Relaxed structures: I41/a BaWO4(101) on P63/mmc MoSe2(0001)

2 cells of BaWO4(101) on 8 of MoSe2(0001), with [010] along [1-100]; the film is strained by +2.2% and −3.8% in the plane and +0.7% along its normal. The learned potential PET-MAD placed the film on the substrate, for up to three pairs of terminations. DFT then relaxed up to 6 Å on each side of the interface, with the rest of the substrate held and the rest of the film rigid, and the same atoms of each slab alone.

The interface (16 Ba, 32 Mo, 64 O, 64 Se and 16 W atoms), relaxed in r2SCAN+rVV10:
192
Lattice="0 5.733 0 -13.2399 0 0 0 0 60.48" pbc="T T F"
Se -11.58 0.955 7.626
Se -8.27 0.955 7.626
Se -4.96 0.955 7.626
Se -1.65 0.955 7.626
Se -13.235 3.822 7.626
Se -9.925 3.822 7.626
Se -6.615 3.822 7.626
Se -3.305 3.822 7.626
Mo -13.237 1.91 9.28
Mo -9.927 1.91 9.28
Mo -6.617 1.91 9.28
Mo -3.307 1.91 9.28
Mo -11.582 4.777 9.28
Mo -8.272 4.777 9.28
Mo -4.962 4.777 9.28
Mo -1.652 4.777 9.28
Se -11.582 0.954 10.929
Se -8.272 0.954 10.929
Se -4.962 0.954 10.929
Se -1.653 0.954 10.929
Se -13.237 3.821 10.929
Se -9.928 3.821 10.929
Se -6.617 3.821 10.929
Se -3.307 3.821 10.929
Se -9.93 1.911 14.214
Se -6.62 1.911 14.214
Se -3.31 1.911 14.214
Se 0 1.911 14.214
Se -11.585 4.777 14.214
Se -8.275 4.777 14.214
Se -4.965 4.777 14.214
Se -1.655 4.777 14.214
Mo -11.585 0.956 15.874
Mo -8.275 0.956 15.874
Mo -4.965 0.956 15.874
Mo -1.655 0.956 15.874
Mo -9.93 3.822 15.874
Mo -6.62 3.822 15.874
Mo -3.31 3.822 15.874
Mo 0 3.822 15.874
Se -9.93 1.911 17.533
Se -6.62 1.911 17.533
Se -3.31 1.911 17.533
Se 0 1.911 17.533
Se -11.585 4.777 17.533
Se -8.275 4.777 17.533
Se -4.965 4.777 17.533
Se -1.655 4.777 17.533
Se -11.585 0.956 20.777
Se -8.275 0.956 20.777
Se -4.965 0.956 20.777
Se -1.655 0.956 20.777
Se -9.93 3.822 20.777
Se -6.62 3.822 20.777
Se -3.31 3.822 20.777
Se 0 3.822 20.777
Mo -9.93 1.911 22.436
Mo -6.62 1.911 22.436
Mo -3.31 1.911 22.436
Mo 0 1.911 22.436
Mo -11.585 4.777 22.436
Mo -8.275 4.777 22.436
Mo -4.965 4.777 22.436
Mo -1.655 4.777 22.436
Se -11.585 0.956 24.096
Se -8.275 0.956 24.096
Se -4.965 0.956 24.096
Se -1.655 0.956 24.096
Se -9.93 3.822 24.096
Se -6.62 3.822 24.096
Se -3.31 3.822 24.096
Se 0 3.822 24.096
Se -13.232 1.905 27.34
Se -9.914 1.913 27.348
Se -11.569 4.774 27.341
Se -1.657 4.774 27.344
Se -6.609 1.921 27.371
Se -3.306 1.916 27.352
Se -8.263 4.785 27.358
Se -4.954 4.785 27.368
Mo -11.569 0.956 28.997
Mo -8.277 0.958 29.018
Mo -4.943 0.964 29.023
Mo -1.653 0.953 28.999
Mo -13.234 3.823 28.988
Mo -9.918 3.818 29.009
Mo -6.614 3.842 29.021
Mo -3.297 3.816 29.02
Se -13.231 1.902 30.641
Se -11.579 4.775 30.641
Se -9.932 1.912 30.678
Se -6.617 1.929 30.654
Se -3.282 1.91 30.682
Se -8.278 4.784 30.685
Se -4.947 4.781 30.681
Se -1.64 4.78 30.662
O -4.396 2.369 33.622
O -10.963 5.263 33.645
Ba -6.35 0.604 33.813
Ba -12.969 3.542 33.783
O -2.186 4.131 34.015
O -8.77 1.303 34.056
O -1.117 1.313 34.512
O -7.749 4.166 34.539
W -10.224 0.638 34.815
W -3.622 3.455 34.796
O -11.355 2.007 35.098
O -4.736 4.822 35.129
O -6.204 2.185 35.913
O -12.823 5.083 35.902
W -0.812 0.638 36.116
W -7.426 3.48 36.132
O -3.199 2.639 36.336
O -9.837 5.559 36.366
O -2.228 5.565 36.847
O -8.854 2.701 36.867
O -0.256 1.952 37.196
O -6.87 4.8 37.205
Ba -11.298 3.493 37.447
Ba -4.673 0.611 37.454
Ba -8.562 0.638 38.694
Ba -1.942 3.505 38.694
O -6.38 2.225 38.884
O -13 5.091 38.884
O -11.053 1.363 39.239
O -4.433 4.229 39.239
O -3.416 1.371 39.686
O -10.036 4.238 39.686
W -12.467 0.625 40.017
W -5.847 3.491 40.017
O -0.428 1.93 40.276
O -7.048 4.796 40.276
O -8.423 2.199 41.004
O -1.803 5.065 41.004
W -2.998 0.643 41.264
W -9.618 3.509 41.264
O -5.434 2.763 41.597
O -12.053 5.629 41.597
O -11.032 2.773 42.045
O -4.412 5.639 42.045
O -2.462 1.907 42.397
O -9.082 4.774 42.397
Ba -6.905 0.627 42.583
Ba -0.285 3.494 42.583
Ba -10.764 0.638 43.85
Ba -4.144 3.505 43.85
O -8.581 2.225 44.04
O -1.961 5.091 44.04
O -0.015 1.363 44.395
O -6.635 4.229 44.395
O -5.618 1.371 44.841
O -12.238 4.238 44.841
W -1.429 0.625 45.173
W -8.048 3.491 45.173
O -2.629 1.93 45.432
O -9.249 4.796 45.432
O -10.624 2.199 46.159
O -4.004 5.065 46.159
W -5.199 0.643 46.419
W -11.819 3.509 46.419
O -7.635 2.763 46.753
O -1.015 5.629 46.753
O -13.233 2.773 47.2
O -6.613 5.639 47.2
O -4.663 1.907 47.552
O -11.283 4.774 47.552
Ba -9.106 0.627 47.739
Ba -2.486 3.494 47.739
Ba -12.995 0.643 49.002
Ba -6.375 3.509 49.002
O -10.808 2.207 49.225
O -4.188 5.074 49.225
O -2.203 1.418 49.58
O -8.823 4.284 49.58
O -7.829 1.444 50.082
O -1.209 4.311 50.082
W -3.628 0.64 50.32
W -10.248 3.506 50.32
O -4.833 1.948 50.561
O -11.453 4.815 50.561
O -12.938 2.137 51.368
O -6.319 5.004 51.368
W -7.452 0.642 51.645
W -0.832 3.509 51.645
O -9.949 2.794 51.905
O -3.329 5.66 51.905
O -2.289 2.839 52.394
O -8.909 5.706 52.394
Ba -11.341 0.604 52.7
Ba -4.721 3.47 52.7
O -6.704 1.749 52.808
O -0.084 4.615 52.808

The strained slab of I41/a BaWO4(101) alone (16 Ba, 64 O and 16 W atoms), relaxed in r2SCAN+rVV10:
96
Lattice="0 5.733 0 -13.2399 0 0 0 0 33.6" pbc="T T F"
O -4.364 2.385 7.241
O -10.982 5.25 7.24
Ba -6.338 0.651 7.377
Ba -12.961 3.517 7.378
O -8.77 1.278 7.667
O -2.153 4.149 7.672
O -1.114 1.322 8.145
O -7.731 4.189 8.145
W -10.231 0.614 8.413
W -3.613 3.481 8.416
O -11.356 1.987 8.699
O -4.741 4.852 8.706
O -6.209 2.18 9.499
O -12.833 5.044 9.5
W -0.807 0.614 9.732
W -7.423 3.482 9.732
O -3.228 2.669 9.969
O -9.849 5.536 9.967
O -8.852 2.698 10.461
O -2.235 5.564 10.462
O -0.245 1.915 10.823
O -6.865 4.784 10.825
Ba -4.679 0.608 11.057
Ba -11.299 3.473 11.054
Ba -8.567 0.624 12.302
Ba -1.947 3.491 12.302
O -6.385 2.21 12.492
O -13.005 5.077 12.492
O -11.058 1.348 12.847
O -4.438 4.215 12.847
O -3.421 1.357 13.293
O -10.041 4.223 13.293
W -12.472 0.61 13.625
W -5.852 3.477 13.625
O -0.433 1.915 13.884
O -7.053 4.782 13.884
O -8.428 2.185 14.611
O -1.808 5.051 14.611
W -3.003 0.628 14.871
W -9.623 3.495 14.871
O -5.439 2.748 15.205
O -12.058 5.615 15.205
O -11.037 2.759 15.652
O -4.417 5.625 15.652
O -2.467 1.893 16.004
O -9.087 4.76 16.004
Ba -6.91 0.613 16.191
Ba -0.29 3.479 16.191
Ba -10.769 0.624 17.457
Ba -4.149 3.491 17.457
O -8.586 2.21 17.648
O -1.966 5.077 17.648
O -0.02 1.348 18.003
O -6.64 4.215 18.003
O -5.623 1.357 18.449
O -12.243 4.223 18.449
W -1.434 0.61 18.78
W -8.053 3.477 18.78
O -2.634 1.915 19.04
O -9.254 4.782 19.04
O -10.629 2.185 19.767
O -4.009 5.051 19.767
W -5.204 0.628 20.027
W -11.824 3.495 20.027
O -7.64 2.748 20.36
O -1.02 5.615 20.36
O -13.238 2.759 20.808
O -6.618 5.625 20.808
O -4.668 1.893 21.16
O -11.288 4.76 21.16
Ba -9.111 0.613 21.346
Ba -2.491 3.479 21.346
Ba -13 0.629 22.61
Ba -6.38 3.495 22.61
O -10.813 2.193 22.833
O -4.193 5.059 22.833
O -2.208 1.403 23.188
O -8.828 4.27 23.188
O -7.834 1.43 23.69
O -1.214 4.296 23.69
W -3.633 0.626 23.927
W -10.254 3.492 23.927
O -4.838 1.934 24.169
O -11.458 4.801 24.169
O -12.944 2.123 24.975
O -6.323 4.99 24.975
W -7.457 0.628 25.252
W -0.837 3.495 25.252
O -9.954 2.779 25.513
O -3.334 5.646 25.513
O -2.294 2.825 26.002
O -8.914 5.691 26.002
Ba -11.346 0.59 26.307
Ba -4.726 3.456 26.307
O -6.709 1.735 26.416
O -0.089 4.601 26.416
